Relaxed surfaces of Ti3TaVO11 (P21/m)

Miller indices refer to the conventional cell with roughly a = 3.8 Å, b = 3.7 Å, c = 26.2 Å, beta = 93.7°. A slab's termination, or an adsorbate's site, needn't be the most stable one. Unless it was free, the lattice is the bulk crystal's, which may come from another functional.

A (001) slab (22 O, 2 Ta, 6 Ti and 2 V atoms), relaxed in r2SCAN+rVV10:
32
Lattice="3.7389 0 0 0 3.8265 0 0 0 40.2549" pbc="T T F"
O 3.492 0.957 7.441
V 3.413 0.957 8.995
O 1.754 0.957 9.361
O 3.645 2.87 9.667
O 3.695 0.957 11.508
Ta 0.01 2.87 11.573
O 1.869 2.87 12.163
O 0 2.87 13.761
Ti 1.869 2.87 14.212
O 1.869 0.957 14.583
O 1.869 2.87 16.156
Ti 1.869 0.957 16.534
O 0 0.957 16.955
O 1.869 0.957 18.541
Ti 0 0.957 18.96
O 0 2.87 19.336
O 0 0.957 20.918
Ti 0 2.87 21.295
O 1.87 2.87 21.714
O 0 2.87 23.3
Ti 1.87 2.87 23.721
O 1.87 0.957 24.099
O 1.87 2.87 25.672
Ti 1.87 0.957 26.043
O 0 0.957 26.494
O 1.87 0.957 28.091
Ta 3.728 0.957 28.682
O 0.044 2.87 28.747
O 0.094 0.957 30.588
O 1.985 2.87 30.894
V 0.326 2.87 31.26
O 0.247 2.87 32.814

A (001) slab (44 O, 4 Ta, 12 Ti and 4 V atoms), relaxed in r2SCAN+rVV10 with the first 34 atoms held:
64
Lattice="3.7389 0 0 0 3.8265 0 0 0 66.2187" pbc="T T F"
O 0 2.87 19.336
O 0 0.957 20.919
Ti 0 2.87 21.294
O 1.869 2.87 21.712
O 0 2.87 23.299
Ti 1.869 2.87 23.719
O 1.87 0.957 24.095
O 1.869 2.87 25.67
Ti 1.869 0.957 26.039
O 3.738 0.957 26.489
O 1.869 0.957 28.087
Ta 3.728 0.957 28.677
O 0.04 2.87 28.744
O 0.096 0.957 30.582
O 1.985 2.87 30.882
V 0.333 2.87 31.247
O 0.253 2.87 32.805
O 2.128 0.957 33.414
V 2.048 0.957 34.972
O 0.396 0.957 35.337
O 2.285 2.87 35.637
O 2.341 0.957 37.475
Ta 2.392 2.87 37.542
O 0.512 2.87 38.131
O 2.381 2.87 39.73
Ti 0.512 2.87 40.18
O 0.512 0.957 40.549
O 0.511 2.87 42.124
Ti 0.511 0.957 42.5
O 2.381 0.957 42.92
O 0.511 0.957 44.507
Ti 2.381 0.957 44.925
O 2.381 2.87 45.3
O 2.381 0.957 46.883
O 3.492 0.957 7.441
V 3.413 0.957 8.995
O 1.754 0.957 9.361
O 3.645 2.87 9.667
O 3.695 0.957 11.508
Ta 0.01 2.87 11.573
O 1.869 2.87 12.163
O 0 2.87 13.761
Ti 1.869 2.87 14.212
O 1.869 0.957 14.583
O 1.869 2.87 16.156
Ti 1.869 0.957 16.534
O 0 0.957 16.955
O 1.869 0.957 18.541
Ti 0 0.957 18.96
Ti 2.381 2.87 47.259
O 0.512 2.87 47.678
O 2.381 2.87 49.264
Ti 0.512 2.87 49.685
O 0.512 0.957 50.062
O 0.512 2.87 51.636
Ti 0.512 0.957 52.007
O 2.381 0.957 52.458
O 0.512 0.957 54.055
Ta 2.37 0.957 54.646
O 2.425 2.87 54.711
O 2.474 0.957 56.552
O 0.627 2.87 56.858
V 2.707 2.87 57.224
O 2.628 2.87 58.778
